Relaxed structures: Fm-3m LaTe(100) on Fm-3m Cu(100)

4 cells of LaTe(100) on 13 of Cu(100), with [01-1] along [015]; the film is strained by −0.5% and −0.5% in the plane and +0.4% along its normal. The learned potential PET-MAD placed the film on the substrate, for up to three pairs of terminations. DFT then relaxed up to 6 Å on each side of the interface, with the rest of the substrate held and the rest of the film rigid, and the same atoms of each slab alone.

The interface (91 Cu, 16 La and 16 Te atoms), relaxed in r2SCAN+rVV10:
123
Lattice="-7.5718 -5.0479 0 5.0479 -7.5718 0 0 0 38.4" pbc="T T F"
Cu -2.524 -10.097 7.694
Cu 0 -10.097 7.694
Cu -5.048 -7.573 7.694
Cu -2.524 -7.573 7.694
Cu 0 -7.573 7.694
Cu 2.524 -7.573 7.694
Cu -5.048 -5.049 7.694
Cu -2.524 -5.049 7.694
Cu 0 -5.049 7.694
Cu 2.524 -5.049 7.694
Cu -2.524 -2.525 7.694
Cu 0 -2.525 7.694
Cu 0 -0.001 7.694
Cu -1.263 -11.359 9.412
Cu -3.787 -8.835 9.412
Cu -1.263 -8.835 9.412
Cu 1.261 -8.835 9.412
Cu -6.31 -6.311 9.412
Cu -3.787 -6.311 9.412
Cu -1.263 -6.311 9.412
Cu 1.261 -6.311 9.412
Cu 3.785 -6.311 9.412
Cu -3.787 -3.787 9.412
Cu -1.263 -3.787 9.412
Cu 1.261 -3.787 9.412
Cu -1.263 -1.263 9.412
Cu -2.523 -10.095 11.189
Cu 0.001 -10.095 11.189
Cu -5.047 -7.571 11.189
Cu -2.523 -7.571 11.189
Cu 0.001 -7.571 11.189
Cu 2.525 -7.571 11.189
Cu -7.571 -5.047 11.189
Cu -5.047 -5.047 11.189
Cu -2.523 -5.047 11.189
Cu 0.001 -5.047 11.189
Cu 2.525 -5.047 11.189
Cu -2.523 -2.523 11.189
Cu 0.001 -2.523 11.189
Cu -1.262 -11.358 12.943
Cu -3.786 -8.834 12.943
Cu -1.262 -8.834 12.943
Cu 1.262 -8.834 12.943
Cu -6.31 -6.31 12.943
Cu -3.786 -6.31 12.943
Cu -1.262 -6.31 12.943
Cu 1.262 -6.31 12.943
Cu 3.786 -6.31 12.943
Cu -3.786 -3.786 12.943
Cu -1.262 -3.786 12.943
Cu 1.262 -3.786 12.943
Cu -1.262 -1.262 12.943
Cu -2.524 -10.09 14.721
Cu -0.003 -10.095 14.72
Cu -5.048 -7.571 14.719
Cu -2.511 -7.572 14.724
Cu 0.002 -7.572 14.72
Cu 2.524 -7.574 14.719
Cu 2.526 -5.06 14.724
Cu -5.047 -5.036 14.724
Cu -2.529 -5.048 14.721
Cu 0.006 -5.048 14.721
Cu -2.525 -2.527 14.719
Cu -0.011 -2.526 14.724
Cu 0 -0.005 14.72
Cu -1.282 -11.341 16.491
Cu -3.79 -8.833 16.474
Cu -1.242 -8.839 16.509
Cu 1.261 -8.838 16.483
Cu -6.307 -6.307 16.474
Cu -3.783 -6.315 16.474
Cu -1.242 -6.291 16.488
Cu 1.258 -6.328 16.505
Cu 3.809 -6.33 16.49
Cu -3.78 -3.763 16.506
Cu -1.28 -3.809 16.493
Cu 1.264 -3.785 16.475
Cu -1.283 -1.259 16.502
Cu -2.528 -7.574 18.136
Cu -5.042 -5.049 18.121
Cu 2.526 -5.047 18.131
Cu -0.001 -2.523 18.115
Cu -2.558 -10.084 18.294
Cu -0.032 -10.091 18.288
Cu 2.554 -7.582 18.26
Cu 0.009 -7.543 18.265
Cu -7.538 -5.072 18.323
Cu -2.534 -5.081 18.297
Cu 0.026 -5.013 18.322
Cu -2.531 -2.556 18.288
Cu -5.055 -7.565 18.365
Te 1.317 -8.952 20.765
La -1.843 -8.309 20.771
La 1.947 -5.785 20.773
La -4.38 -4.534 20.772
La -0.57 -2.015 20.772
Te -2.481 -11.471 20.909
Te -1.213 -5.157 20.903
Te -4.994 -7.682 21.046
La -2.473 -11.474 24.129
La 1.32 -8.953 24.094
Te -1.833 -8.32 24.103
Te 1.944 -5.799 24.105
La -1.21 -5.164 24.127
Te -4.365 -4.53 24.105
Te -0.578 -2.009 24.105
La -4.989 -7.691 24.176
Te -2.48 -11.467 27.276
Te 1.306 -8.943 27.276
Te -5.004 -7.681 27.276
Te -1.218 -5.157 27.276
La -1.847 -8.312 27.439
La 1.939 -5.789 27.439
La -4.371 -4.527 27.439
La -0.585 -2.003 27.439
La -2.476 -11.46 30.356
La 1.31 -8.936 30.356
La -5 -7.674 30.356
La -1.214 -5.15 30.356
Te -1.845 -8.306 30.779
Te 1.941 -5.782 30.779
Te -4.369 -4.52 30.779
Te -0.583 -1.996 30.779

The strained slab of Fm-3m LaTe(100) alone (16 La and 16 Te atoms), relaxed in r2SCAN+rVV10:
32
Lattice="-7.5718 -5.0479 0 5.0479 -7.5718 0 0 0 24" pbc="T T F"
Te -2.505 -11.47 6.944
Te 1.281 -8.946 6.944
Te -5.029 -7.684 6.944
Te -1.243 -5.16 6.944
La -1.874 -8.315 7.42
La 1.912 -5.791 7.42
La -4.398 -4.529 7.42
La -0.612 -2.005 7.42
La -2.506 -11.472 10.295
La 1.28 -8.948 10.295
La -5.03 -7.686 10.295
La -1.244 -5.162 10.295
Te -1.875 -8.317 10.507
Te 1.911 -5.793 10.507
Te -4.399 -4.531 10.507
Te -0.613 -2.007 10.507
Te -2.507 -11.468 13.543
Te 1.279 -8.944 13.543
Te -5.031 -7.682 13.543
Te -1.245 -5.158 13.543
La -1.874 -8.313 13.705
La 1.911 -5.789 13.705
La -4.398 -4.527 13.705
La -0.612 -2.003 13.705
La -2.503 -11.461 16.623
La 1.283 -8.937 16.623
La -5.027 -7.675 16.623
La -1.241 -5.151 16.623
Te -1.872 -8.307 17.046
Te 1.914 -5.783 17.046
Te -4.396 -4.521 17.046
Te -0.61 -1.997 17.046
